Relaxed structures from a DFT study of the fcc Cu(111) / 6.8 Cl atoms per nm² / hcp Ru(0001) junction

They can include metastable forms and reference structures, such as a clean host or a free molecule. Learned potentials proposed many of the starting structures, and made any amorphous part.

The stack (Cl5Cu65Ru60), relaxed in r2SCAN under constraints:
130
Lattice="9.2419 0 0 -4.621 8.0038 0 0 0 35" pbc="T T F"
Cu 5.332 0.205 6.5
Cu 2.844 0.821 6.5
Cu 0.355 1.437 6.5
Cu 7.109 2.052 6.5
Cu 4.621 2.668 6.5
Cu 2.133 3.284 6.5
Cu -0.355 3.899 6.5
Cu 6.398 4.515 6.5
Cu 3.91 5.131 6.5
Cu 1.422 5.746 6.5
Cu -1.066 6.362 6.5
Cu -3.555 6.978 6.5
Cu 3.199 7.593 6.5
Cu 1.422 0.41 8.544
Cu 8.176 1.026 8.544
Cu 5.687 1.642 8.544
Cu 3.199 2.257 8.544
Cu 0.711 2.873 8.544
Cu -1.777 3.489 8.544
Cu 4.976 4.104 8.544
Cu 2.488 4.72 8.544
Cu 0 5.336 8.544
Cu -2.488 5.952 8.544
Cu 4.266 6.567 8.544
Cu 1.777 7.183 8.544
Cu -0.711 7.799 8.544
Cu 6.749 0.612 10.567
Cu 4.264 1.224 10.55
Cu 1.763 1.84 10.575
Cu -0.728 2.453 10.601
Cu 6.041 3.05 10.582
Cu 3.551 3.696 10.605
Cu 1.071 4.307 10.581
Cu -1.438 4.922 10.566
Cu 5.308 5.529 10.602
Cu 2.844 6.148 10.596
Cu 0.356 6.763 10.561
Cu -2.14 7.378 10.575
Cu -4.613 8 10.585
Cu -0.371 3.868 12.55
Cu 5.329 0.221 12.586
Cu 2.883 0.812 12.573
Cu 0.345 1.418 12.623
Cu 4.585 2.623 12.596
Cu 2.138 3.265 12.598
Cu 6.363 4.492 12.556
Cu 1.456 5.794 12.601
Cu -1.095 6.394 12.566
Cu -3.563 6.976 12.596
Cu 3.201 7.61 12.597
Cu 7.114 1.978 12.684
Cu 3.877 5.125 12.682
Cl 0.007 5.33 14.444
Cu 4.309 1.1 14.635
Cu 6.621 0.192 14.668
Cl 6.468 3.466 14.695
Cl 1.413 2.248 14.765
Cl -3.19 6.939 14.927
Cl 3.383 5.046 15.088
Cu 0.355 0.035 16.717
Cu 5.102 0.011 16.683
Cu 2.831 1.341 16.681
Cu 7.378 1.271 16.737
Cu 5.091 2.538 16.664
Cu 0.37 2.653 16.747
Cu -1.848 3.967 16.748
Cu 5.054 5.269 16.707
Cu 0.393 5.363 16.723
Cu -1.778 6.721 16.733
Cu 2.68 6.731 16.654
Ru -0.331 1.308 18.848
Ru 4.268 1.339 18.829
Ru 1.984 2.67 18.849
Ru -0.329 3.988 18.832
Ru 4.271 3.981 18.833
Ru -2.661 5.325 18.83
Ru 1.978 5.301 18.835
Ru 4.276 6.64 18.847
Ru -0.347 6.651 18.841
Ru 6.589 2.651 18.858
Ru -2.66 7.996 18.852
Ru 1.98 7.97 18.851
Ru 2.736 1.318 20.927
Ru 7.356 1.318 20.938
Ru 0.43 2.653 20.926
Ru 5.046 2.652 20.92
Ru -1.888 3.988 20.94
Ru 2.738 3.985 20.935
Ru 0.435 5.321 20.927
Ru 5.046 5.315 20.924
Ru 2.738 6.646 20.932
Ru -1.881 6.655 20.939
Ru -4.194 7.982 20.936
Ru 0.43 7.985 20.926
Ru -0.343 1.317 23.086
Ru 4.28 1.316 23.081
Ru 1.969 2.651 23.085
Ru 6.59 2.65 23.088
Ru -0.342 3.985 23.078
Ru 4.28 3.983 23.089
Ru -2.651 5.319 23.083
Ru 1.968 5.318 23.087
Ru -0.342 6.655 23.088
Ru 4.278 6.651 23.085
Ru -2.652 7.987 23.087
Ru 1.967 7.986 23.086
Ru 2.734 1.317 25.236
Ru 7.355 1.317 25.236
Ru 0.424 2.651 25.236
Ru 5.045 2.651 25.236
Ru -1.887 3.985 25.236
Ru 2.734 3.985 25.236
Ru 0.424 5.319 25.236
Ru 5.045 5.319 25.236
Ru -1.887 6.653 25.236
Ru 2.734 6.653 25.236
Ru -4.197 7.987 25.236
Ru 0.424 7.987 25.236
Ru -0.346 1.317 27.383
Ru 4.275 1.317 27.383
Ru 1.964 2.651 27.383
Ru 6.585 2.651 27.383
Ru -0.346 3.985 27.383
Ru 4.275 3.985 27.383
Ru -2.657 5.319 27.383
Ru 1.964 5.319 27.383
Ru -0.346 6.653 27.383
Ru 4.275 6.653 27.383
Ru -2.657 7.987 27.383
Ru 1.964 7.987 27.383

One of the parted halves (Cl4Cu12Ru60), relaxed in r2SCAN with the first 24 atoms held:
76
Lattice="9.2419 0 0 -4.621 8.0038 0 0 0 35" pbc="T T F"
Ru 4.398 0.143 25.46
Ru 9.019 0.143 25.46
Ru 2.087 1.477 25.46
Ru 6.708 1.477 25.46
Ru -0.223 2.811 25.46
Ru 4.398 2.811 25.46
Ru 2.087 4.145 25.46
Ru 6.708 4.145 25.46
Ru -0.223 5.479 25.46
Ru 4.398 5.479 25.46
Ru -2.534 6.813 25.46
Ru 2.087 6.813 25.46
Ru 1.317 0.143 27.606
Ru 5.938 0.143 27.606
Ru 3.628 1.477 27.606
Ru 8.248 1.477 27.606
Ru 1.317 2.811 27.606
Ru 5.938 2.811 27.606
Ru -0.993 4.145 27.606
Ru 3.628 4.145 27.606
Ru 1.317 5.479 27.606
Ru 5.938 5.479 27.606
Ru -0.993 6.813 27.606
Ru 3.628 6.813 27.606
Cl 5.934 2.8 15.135
Cl -0.995 6.803 15.137
Cl 0.552 1.484 15.205
Cl 2.861 5.486 15.205
Cu 4.388 0.122 16.917
Cu 9.003 0.112 16.936
Cu 2.151 1.493 16.924
Cu 6.7 1.454 16.927
Cu 4.383 2.793 16.928
Cu -0.238 2.874 16.924
Cu 2.071 4.114 16.936
Cu 6.699 4.124 16.916
Cu -0.231 5.456 16.928
Cu 4.461 5.495 16.924
Cu -2.547 6.795 16.928
Cu 2.072 6.876 16.923
Ru 5.943 0.138 19.029
Ru 3.627 1.475 19.028
Ru -0.989 4.14 19.029
Ru 5.938 5.477 19.029
Ru 1.322 0.137 19.074
Ru 8.247 1.474 19.073
Ru 1.33 2.826 19.069
Ru 5.939 2.805 19.099
Ru 3.632 4.139 19.074
Ru 1.316 5.476 19.074
Ru -0.993 6.807 19.099
Ru 3.64 6.828 19.069
Ru 4.402 0.145 21.142
Ru 2.09 1.478 21.146
Ru -0.22 2.81 21.145
Ru 6.712 4.146 21.142
Ru 4.4 5.48 21.145
Ru 2.091 6.812 21.145
Ru 9.02 0.141 21.165
Ru 6.714 1.477 21.161
Ru 4.399 2.813 21.161
Ru 2.088 4.142 21.165
Ru -0.218 5.478 21.161
Ru -2.532 6.815 21.161
Ru 1.323 0.145 23.306
Ru 5.941 0.143 23.307
Ru 3.632 1.476 23.308
Ru 8.254 1.479 23.307
Ru 1.321 2.81 23.313
Ru 5.942 2.812 23.307
Ru -0.99 4.145 23.307
Ru 3.633 4.147 23.306
Ru 1.323 5.481 23.307
Ru 5.942 5.478 23.307
Ru -0.989 6.814 23.307
Ru 3.631 6.812 23.313

One of the parted halves (Cl2Cu56), relaxed in r2SCAN with the first 26 atoms held:
58
Lattice="9.2419 0 0 -4.621 8.0038 0 0 0 35" pbc="T T F"
Cu 5.332 0.205 6.5
Cu 2.844 0.821 6.5
Cu 0.355 1.437 6.5
Cu 7.109 2.052 6.5
Cu 4.621 2.668 6.5
Cu 2.133 3.284 6.5
Cu -0.355 3.899 6.5
Cu 6.398 4.515 6.5
Cu 3.91 5.131 6.5
Cu 1.422 5.746 6.5
Cu -1.066 6.362 6.5
Cu -3.555 6.978 6.5
Cu 3.199 7.593 6.5
Cu 1.422 0.41 8.544
Cu 8.176 1.026 8.544
Cu 5.687 1.642 8.544
Cu 3.199 2.257 8.544
Cu 0.711 2.873 8.544
Cu -1.777 3.489 8.544
Cu 4.976 4.104 8.544
Cu 2.488 4.72 8.544
Cu 0 5.336 8.544
Cu -2.488 5.952 8.544
Cu 4.266 6.567 8.544
Cu 1.777 7.183 8.544
Cu -0.711 7.799 8.544
Cu 9.229 0.009 10.606
Cu 6.75 0.617 10.576
Cu 4.256 1.225 10.565
Cu 1.768 1.849 10.585
Cu -0.708 2.452 10.576
Cu 6.036 3.062 10.557
Cu 3.545 3.69 10.56
Cu 1.074 4.299 10.585
Cu -1.425 4.906 10.565
Cu 5.315 5.532 10.572
Cu 2.835 6.159 10.586
Cu 0.344 6.764 10.575
Cu -2.144 7.37 10.582
Cu 5.323 0.178 12.59
Cu 2.811 0.777 12.583
Cu 7.147 2.028 12.622
Cu 4.607 2.671 12.576
Cu -0.336 3.886 12.606
Cu 6.392 4.537 12.562
Cu 3.871 5.135 12.62
Cu 1.406 5.743 12.599
Cu -1.075 6.334 12.598
Cu -3.589 6.964 12.61
Cu 3.173 7.596 12.634
Cu 0.372 1.446 12.665
Cu 2.13 3.287 12.654
Cu 5.734 1.605 14.54
Cu 3.217 2.2 14.511
Cu -1.804 3.529 14.506
Cu 4.968 4.093 14.538
Cl 4.267 1.2 16.175
Cl 6.404 4.478 16.214

One of the parted halves (Cl3Cu12Ru60), relaxed in r2SCAN with the first 24 atoms held:
75
Lattice="9.2419 0 0 -4.621 8.0038 0 0 0 35" pbc="T T F"
Ru 4.398 0.143 25.46
Ru 9.019 0.143 25.46
Ru 2.087 1.477 25.46
Ru 6.708 1.477 25.46
Ru -0.223 2.811 25.46
Ru 4.398 2.811 25.46
Ru 2.087 4.145 25.46
Ru 6.708 4.145 25.46
Ru -0.223 5.479 25.46
Ru 4.398 5.479 25.46
Ru -2.534 6.813 25.46
Ru 2.087 6.813 25.46
Ru 1.317 0.143 27.606
Ru 5.938 0.143 27.606
Ru 3.628 1.477 27.606
Ru 8.248 1.477 27.606
Ru 1.317 2.811 27.606
Ru 5.938 2.811 27.606
Ru -0.993 4.145 27.606
Ru 3.628 4.145 27.606
Ru 1.317 5.479 27.606
Ru 5.938 5.479 27.606
Ru -0.993 6.813 27.606
Ru 3.628 6.813 27.606
Cl 0.541 1.485 15.202
Cl 5.167 1.465 15.202
Cl 2.863 5.477 15.202
Cu 4.342 0.046 16.904
Cu 9.016 0.085 16.931
Cu 2.139 1.451 16.932
Cu 6.761 1.502 16.932
Cu -0.28 2.91 16.903
Cu 4.394 2.867 16.931
Cu 2.04 4.112 16.932
Cu 4.51 5.479 16.904
Cu 2.042 6.847 16.931
Cu 6.727 4.177 16.977
Cu -0.261 5.48 16.977
Cu -2.515 6.782 16.978
Ru 5.949 0.138 19.056
Ru 1.316 0.151 19.083
Ru 3.623 1.482 19.056
Ru 8.244 1.473 19.056
Ru 1.328 2.817 19.056
Ru 5.937 2.804 19.083
Ru -0.98 4.128 19.065
Ru 3.631 4.136 19.057
Ru 1.329 5.48 19.082
Ru 5.922 5.479 19.066
Ru -0.98 6.831 19.065
Ru 3.631 6.823 19.057
Ru 4.401 0.146 21.145
Ru -0.22 2.809 21.145
Ru 4.399 5.479 21.145
Ru 9.02 0.142 21.154
Ru 2.093 1.479 21.154
Ru 6.714 1.477 21.154
Ru 4.399 2.813 21.154
Ru 2.089 4.144 21.153
Ru 6.71 4.144 21.153
Ru -0.218 5.479 21.153
Ru -2.532 6.815 21.154
Ru 2.089 6.815 21.153
Ru 1.322 0.142 23.309
Ru 5.94 0.144 23.31
Ru 3.633 1.476 23.311
Ru 8.254 1.479 23.311
Ru 1.319 2.811 23.31
Ru 5.943 2.813 23.309
Ru -0.99 4.146 23.308
Ru 3.632 4.147 23.311
Ru 1.32 5.479 23.309
Ru 5.943 5.479 23.308
Ru -0.99 6.813 23.308
Ru 3.632 6.812 23.311

One of the parted halves (Cl3Cu56), relaxed in r2SCAN with the first 26 atoms held:
59
Lattice="9.2419 0 0 -4.621 8.0038 0 0 0 35" pbc="T T F"
Cu 5.332 0.205 6.5
Cu 2.844 0.821 6.5
Cu 0.355 1.437 6.5
Cu 7.109 2.052 6.5
Cu 4.621 2.668 6.5
Cu 2.133 3.284 6.5
Cu -0.355 3.899 6.5
Cu 6.398 4.515 6.5
Cu 3.91 5.131 6.5
Cu 1.422 5.746 6.5
Cu -1.066 6.362 6.5
Cu -3.555 6.978 6.5
Cu 3.199 7.593 6.5
Cu 1.422 0.41 8.544
Cu 8.176 1.026 8.544
Cu 5.687 1.642 8.544
Cu 3.199 2.257 8.544
Cu 0.711 2.873 8.544
Cu -1.777 3.489 8.544
Cu 4.976 4.104 8.544
Cu 2.488 4.72 8.544
Cu 0 5.336 8.544
Cu -2.488 5.952 8.544
Cu 4.266 6.567 8.544
Cu 1.777 7.183 8.544
Cu -0.711 7.799 8.544
Cu 6.035 3.076 10.545
Cu 6.739 0.611 10.562
Cu 4.245 1.218 10.573
Cu 1.774 1.827 10.597
Cu -0.694 2.44 10.592
Cu 3.559 3.682 10.555
Cu 1.063 4.303 10.566
Cu -1.434 4.911 10.556
Cu 5.332 5.544 10.585
Cu 2.834 6.152 10.569
Cu 0.336 6.764 10.578
Cu -2.146 7.372 10.61
Cu -4.619 8.002 10.618
Cu 5.312 0.174 12.612
Cu 2.881 0.772 12.634
Cu 7.111 2.025 12.556
Cu 4.607 2.644 12.583
Cu 2.131 3.326 12.563
Cu -0.35 3.915 12.594
Cu 6.404 4.526 12.611
Cu 3.888 5.146 12.58
Cu 1.408 5.744 12.591
Cu -1.055 6.305 12.61
Cu 3.145 7.58 12.591
Cu 0.325 1.464 12.684
Cu -3.586 6.925 12.667
Cu 5.695 1.64 14.533
Cu -1.782 3.454 14.499
Cu 4.955 4.124 14.526
Cu 3.175 2.241 14.587
Cl 1.445 0.657 14.671
Cl 7.078 2.124 16.22
Cl 3.512 3.778 16.167

One of the parted halves (Cl2Cu12Ru60), relaxed in r2SCAN with the first 24 atoms held:
74
Lattice="9.2419 0 0 -4.621 8.0038 0 0 0 35" pbc="T T F"
Ru 4.398 0.143 25.46
Ru 9.019 0.143 25.46
Ru 2.087 1.477 25.46
Ru 6.708 1.477 25.46
Ru -0.223 2.811 25.46
Ru 4.398 2.811 25.46
Ru 2.087 4.145 25.46
Ru 6.708 4.145 25.46
Ru -0.223 5.479 25.46
Ru 4.398 5.479 25.46
Ru -2.534 6.813 25.46
Ru 2.087 6.813 25.46
Ru 1.317 0.143 27.606
Ru 5.938 0.143 27.606
Ru 3.628 1.477 27.606
Ru 8.248 1.477 27.606
Ru 1.317 2.811 27.606
Ru 5.938 2.811 27.606
Ru -0.993 4.145 27.606
Ru 3.628 4.145 27.606
Ru 1.317 5.479 27.606
Ru 5.938 5.479 27.606
Ru -0.993 6.813 27.606
Ru 3.628 6.813 27.606
Cl 5.98 2.794 15.148
Cl 0.546 1.488 15.22
Cu 8.971 0.056 16.904
Cu 6.656 1.405 16.922
Cu 2.183 1.462 16.91
Cu -0.199 2.921 16.914
Cu 4.37 2.853 16.902
Cu 6.717 4.2 16.9
Cu 4.386 0.07 16.967
Cu 2.108 4.205 16.979
Cu -0.203 5.505 16.961
Cu 4.376 5.503 16.969
Cu -2.506 6.786 16.98
Cu 2.063 6.793 16.96
Ru 3.629 1.487 19.032
Ru -0.991 4.128 19.038
Ru 1.316 0.152 19.076
Ru 5.951 0.157 19.066
Ru 8.25 1.484 19.055
Ru 1.322 2.804 19.076
Ru 5.948 2.809 19.083
Ru 3.639 4.132 19.064
Ru 1.322 5.475 19.088
Ru 5.947 5.468 19.062
Ru -0.993 6.812 19.086
Ru 3.641 6.835 19.057
Ru 4.402 0.145 21.14
Ru 9.022 0.144 21.149
Ru -0.219 2.812 21.137
Ru 4.401 2.811 21.148
Ru 6.713 4.146 21.148
Ru 4.402 5.48 21.138
Ru 2.091 1.478 21.151
Ru 6.715 1.477 21.153
Ru 2.089 4.143 21.159
Ru -0.22 5.479 21.154
Ru -2.531 6.817 21.158
Ru 2.093 6.813 21.154
Ru 1.322 0.144 23.309
Ru 5.941 0.142 23.309
Ru 3.633 1.477 23.311
Ru 8.254 1.478 23.312
Ru 1.322 2.812 23.314
Ru 5.942 2.812 23.308
Ru -0.988 4.147 23.312
Ru 3.633 4.147 23.309
Ru 1.321 5.481 23.309
Ru 5.941 5.479 23.309
Ru -0.988 6.814 23.311
Ru 3.631 6.812 23.313

One of the parted halves (ClCu56), relaxed in r2SCAN with the first 26 atoms held:
57
Lattice="9.2419 0 0 -4.621 8.0038 0 0 0 35" pbc="T T F"
Cu 5.332 0.205 6.5
Cu 2.844 0.821 6.5
Cu 0.355 1.437 6.5
Cu 7.109 2.052 6.5
Cu 4.621 2.668 6.5
Cu 2.133 3.284 6.5
Cu -0.355 3.899 6.5
Cu 6.398 4.515 6.5
Cu 3.91 5.131 6.5
Cu 1.422 5.746 6.5
Cu -1.066 6.362 6.5
Cu -3.555 6.978 6.5
Cu 3.199 7.593 6.5
Cu 1.422 0.41 8.544
Cu 8.176 1.026 8.544
Cu 5.687 1.642 8.544
Cu 3.199 2.257 8.544
Cu 0.711 2.873 8.544
Cu -1.777 3.489 8.544
Cu 4.976 4.104 8.544
Cu 2.488 4.72 8.544
Cu 0 5.336 8.544
Cu -2.488 5.952 8.544
Cu 4.266 6.567 8.544
Cu 1.777 7.183 8.544
Cu -0.711 7.799 8.544
Cu 9.229 0.003 10.609
Cu 6.74 0.608 10.579
Cu 4.255 1.219 10.56
Cu 1.776 1.843 10.588
Cu -0.702 2.452 10.568
Cu 6.038 3.069 10.553
Cu 3.547 3.691 10.559
Cu 1.07 4.307 10.577
Cu -1.425 4.917 10.559
Cu 5.315 5.536 10.573
Cu 2.835 6.157 10.59
Cu 0.339 6.77 10.591
Cu -2.145 7.369 10.592
Cu 4.618 2.659 12.544
Cu 5.31 0.182 12.645
Cu 2.813 0.759 12.605
Cu 7.151 2.019 12.581
Cu 2.106 3.306 12.617
Cu -0.341 3.904 12.598
Cu 6.399 4.552 12.576
Cu 3.881 5.14 12.639
Cu 1.407 5.751 12.605
Cu -1.077 6.329 12.626
Cu -3.59 6.961 12.628
Cu 3.171 7.594 12.637
Cu 0.37 1.443 12.656
Cu 3.247 2.235 14.432
Cu 5.686 1.659 14.52
Cu -1.752 3.511 14.473
Cu 4.958 4.07 14.518
Cl 6.218 3.145 16.321

One of the parted halves (Cl4Cu12Ru60), relaxed in r2SCAN with the first 24 atoms held:
76
Lattice="9.2419 0 0 -4.621 8.0038 0 0 0 35" pbc="T T F"
Ru 4.398 0.143 25.46
Ru 9.019 0.143 25.46
Ru 2.087 1.477 25.46
Ru 6.708 1.477 25.46
Ru -0.223 2.811 25.46
Ru 4.398 2.811 25.46
Ru 2.087 4.145 25.46
Ru 6.708 4.145 25.46
Ru -0.223 5.479 25.46
Ru 4.398 5.479 25.46
Ru -2.534 6.813 25.46
Ru 2.087 6.813 25.46
Ru 1.317 0.143 27.606
Ru 5.938 0.143 27.606
Ru 3.628 1.477 27.606
Ru 8.248 1.477 27.606
Ru 1.317 2.811 27.606
Ru 5.938 2.811 27.606
Ru -0.993 4.145 27.606
Ru 3.628 4.145 27.606
Ru 1.317 5.479 27.606
Ru 5.938 5.479 27.606
Ru -0.993 6.813 27.606
Ru 3.628 6.813 27.606
Cl 1.314 2.8 15.135
Cl 3.621 6.8 15.136
Cl 5.171 1.483 15.205
Cl -1.763 5.486 15.205
Cu 4.38 0.112 16.936
Cu 9.007 0.122 16.916
Cu 2.078 1.454 16.927
Cu 6.771 1.493 16.924
Cu -0.238 2.793 16.928
Cu 4.381 2.873 16.923
Cu 2.075 4.124 16.916
Cu 6.691 4.113 16.936
Cu -0.161 5.494 16.924
Cu 4.389 5.456 16.928
Cu 2.072 6.794 16.927
Cu -2.551 6.876 16.923
Ru 1.321 0.138 19.029
Ru 8.247 1.475 19.028
Ru 3.631 4.14 19.028
Ru 1.315 5.477 19.028
Ru 5.942 0.137 19.074
Ru 3.624 1.474 19.073
Ru 1.317 2.805 19.098
Ru 5.95 2.826 19.069
Ru -0.99 4.139 19.074
Ru 5.935 5.476 19.074
Ru -0.982 6.827 19.069
Ru 3.627 6.807 19.099
Ru 9.022 0.145 21.143
Ru 6.71 1.478 21.146
Ru 4.401 2.81 21.145
Ru 2.09 4.146 21.142
Ru -0.222 5.48 21.145
Ru -2.531 6.812 21.145
Ru 4.398 0.14 21.165
Ru 2.092 1.476 21.161
Ru -0.223 2.813 21.161
Ru 6.709 4.142 21.165
Ru 4.402 5.478 21.161
Ru 2.088 6.815 21.161
Ru 1.32 0.143 23.307
Ru 5.943 0.145 23.306
Ru 3.633 1.479 23.307
Ru 8.252 1.476 23.307
Ru 1.321 2.812 23.307
Ru 5.941 2.81 23.313
Ru -0.988 4.147 23.306
Ru 3.63 4.145 23.307
Ru 1.321 5.478 23.307
Ru 5.943 5.481 23.307
Ru -0.99 6.812 23.313
Ru 3.632 6.814 23.307

One of the parted halves (Cl2Cu56), relaxed in r2SCAN with the first 26 atoms held:
58
Lattice="9.2419 0 0 -4.621 8.0038 0 0 0 35" pbc="T T F"
Cu 5.332 0.205 6.5
Cu 2.844 0.821 6.5
Cu 0.355 1.437 6.5
Cu 7.109 2.052 6.5
Cu 4.621 2.668 6.5
Cu 2.133 3.284 6.5
Cu -0.355 3.899 6.5
Cu 6.398 4.515 6.5
Cu 3.91 5.131 6.5
Cu 1.422 5.746 6.5
Cu -1.066 6.362 6.5
Cu -3.555 6.978 6.5
Cu 3.199 7.593 6.5
Cu 1.422 0.41 8.544
Cu 8.176 1.026 8.544
Cu 5.687 1.642 8.544
Cu 3.199 2.257 8.544
Cu 0.711 2.873 8.544
Cu -1.777 3.489 8.544
Cu 4.976 4.104 8.544
Cu 2.488 4.72 8.544
Cu 0 5.336 8.544
Cu -2.488 5.952 8.544
Cu 4.266 6.567 8.544
Cu 1.777 7.183 8.544
Cu -0.711 7.799 8.544
Cu 9.229 0.009 10.606
Cu 6.75 0.617 10.576
Cu 4.257 1.225 10.565
Cu 1.768 1.849 10.585
Cu -0.708 2.452 10.576
Cu 6.036 3.062 10.557
Cu 3.546 3.69 10.56
Cu 1.074 4.299 10.585
Cu -1.424 4.906 10.565
Cu 5.316 5.532 10.572
Cu 2.835 6.159 10.586
Cu 0.344 6.764 10.575
Cu -2.144 7.37 10.582
Cu 5.324 0.178 12.59
Cu 2.811 0.777 12.583
Cu 7.147 2.027 12.621
Cu 4.607 2.671 12.577
Cu -0.336 3.886 12.606
Cu 6.392 4.537 12.562
Cu 3.872 5.135 12.62
Cu 1.406 5.743 12.599
Cu -1.075 6.334 12.598
Cu -3.588 6.964 12.61
Cu 3.174 7.596 12.634
Cu 0.372 1.446 12.665
Cu 2.13 3.287 12.654
Cu 5.734 1.604 14.541
Cu 3.217 2.2 14.51
Cu -1.803 3.527 14.506
Cu 4.969 4.093 14.538
Cl 4.265 1.192 16.171
Cl 6.403 4.465 16.218

One of the parted halves (Cl3Cu12Ru60), relaxed in r2SCAN with the first 24 atoms held:
75
Lattice="9.2419 0 0 -4.621 8.0038 0 0 0 35" pbc="T T F"
Ru 4.398 0.143 25.46
Ru 9.019 0.143 25.46
Ru 2.087 1.477 25.46
Ru 6.708 1.477 25.46
Ru -0.223 2.811 25.46
Ru 4.398 2.811 25.46
Ru 2.087 4.145 25.46
Ru 6.708 4.145 25.46
Ru -0.223 5.479 25.46
Ru 4.398 5.479 25.46
Ru -2.534 6.813 25.46
Ru 2.087 6.813 25.46
Ru 1.317 0.143 27.606
Ru 5.938 0.143 27.606
Ru 3.628 1.477 27.606
Ru 8.248 1.477 27.606
Ru 1.317 2.811 27.606
Ru 5.938 2.811 27.606
Ru -0.993 4.145 27.606
Ru 3.628 4.145 27.606
Ru 1.317 5.479 27.606
Ru 5.938 5.479 27.606
Ru -0.993 6.813 27.606
Ru 3.628 6.813 27.606
Cl 5.177 1.475 15.202
Cl -1.767 5.486 15.202
Cl 2.854 5.469 15.202
Cu 4.353 0.109 16.932
Cu 6.822 1.477 16.905
Cu 4.353 2.843 16.931
Cu 2.032 4.046 16.903
Cu 6.706 4.087 16.931
Cu -0.17 5.453 16.932
Cu 4.451 5.504 16.932
Cu -2.589 6.91 16.903
Cu 2.085 6.87 16.931
Cu 9.039 0.174 16.979
Cu 2.051 1.476 16.978
Cu -0.203 2.779 16.979
Ru 1.332 0.126 19.065
Ru 5.943 0.133 19.056
Ru 3.64 1.477 19.082
Ru 8.234 1.477 19.065
Ru 1.332 2.828 19.064
Ru 5.943 2.821 19.056
Ru 3.639 4.14 19.056
Ru -0.994 4.152 19.082
Ru 1.314 5.484 19.056
Ru 5.935 5.474 19.056
Ru -0.981 6.818 19.056
Ru 3.627 6.805 19.082
Ru 6.71 1.477 21.145
Ru 2.091 4.147 21.145
Ru -2.529 6.811 21.145
Ru 4.4 0.141 21.152
Ru 9.021 0.142 21.153
Ru 2.093 1.477 21.153
Ru -0.221 2.813 21.153
Ru 4.4 2.813 21.152
Ru 6.71 4.143 21.154
Ru -0.217 5.48 21.153
Ru 4.404 5.478 21.153
Ru 2.089 6.815 21.154
Ru 1.321 0.144 23.308
Ru 5.943 0.145 23.31
Ru 3.631 1.477 23.309
Ru 8.254 1.477 23.308
Ru 1.321 2.811 23.308
Ru 5.943 2.81 23.311
Ru -0.988 4.144 23.308
Ru 3.63 4.145 23.31
Ru 1.323 5.477 23.311
Ru 5.944 5.481 23.311
Ru -0.991 6.813 23.31
Ru 3.633 6.814 23.308

One of the parted halves (ClCu52), relaxed in r2SCAN with the first 26 atoms held:
53
Lattice="9.2419 0 0 -4.621 8.0038 0 0 0 35" pbc="T T F"
Cu 5.332 0.205 6.5
Cu 2.844 0.821 6.5
Cu 0.355 1.437 6.5
Cu 7.109 2.052 6.5
Cu 4.621 2.668 6.5
Cu 2.133 3.284 6.5
Cu -0.355 3.899 6.5
Cu 6.398 4.515 6.5
Cu 3.91 5.131 6.5
Cu 1.422 5.746 6.5
Cu -1.066 6.362 6.5
Cu -3.555 6.978 6.5
Cu 3.199 7.593 6.5
Cu 1.422 0.41 8.544
Cu 8.176 1.026 8.544
Cu 5.687 1.642 8.544
Cu 3.199 2.257 8.544
Cu 0.711 2.873 8.544
Cu -1.777 3.489 8.544
Cu 4.976 4.104 8.544
Cu 2.488 4.72 8.544
Cu 0 5.336 8.544
Cu -2.488 5.952 8.544
Cu 4.266 6.567 8.544
Cu 1.777 7.183 8.544
Cu -0.711 7.799 8.544
Cu 6.74 0.613 10.59
Cu 4.268 1.223 10.589
Cu 1.773 1.843 10.56
Cu -0.739 2.447 10.594
Cu 6.032 3.058 10.589
Cu 3.562 3.669 10.594
Cu 1.06 4.301 10.554
Cu -1.427 4.909 10.559
Cu 5.322 5.53 10.565
Cu 2.831 6.148 10.56
Cu 0.354 6.783 10.594
Cu -2.138 7.376 10.564
Cu 4.614 7.998 10.565
Cu 5.308 0.131 12.643
Cu 2.793 0.8 12.56
Cu 0.36 1.425 12.581
Cu 7.163 2.064 12.642
Cu 4.562 2.704 12.643
Cu 2.105 3.278 12.579
Cu -0.351 3.906 12.578
Cu 6.398 4.546 12.562
Cu 3.896 5.134 12.583
Cu 1.422 5.719 12.58
Cu -1.084 6.343 12.578
Cu -3.565 6.967 12.588
Cu 3.223 7.556 12.563
Cl 5.676 1.625 14.427
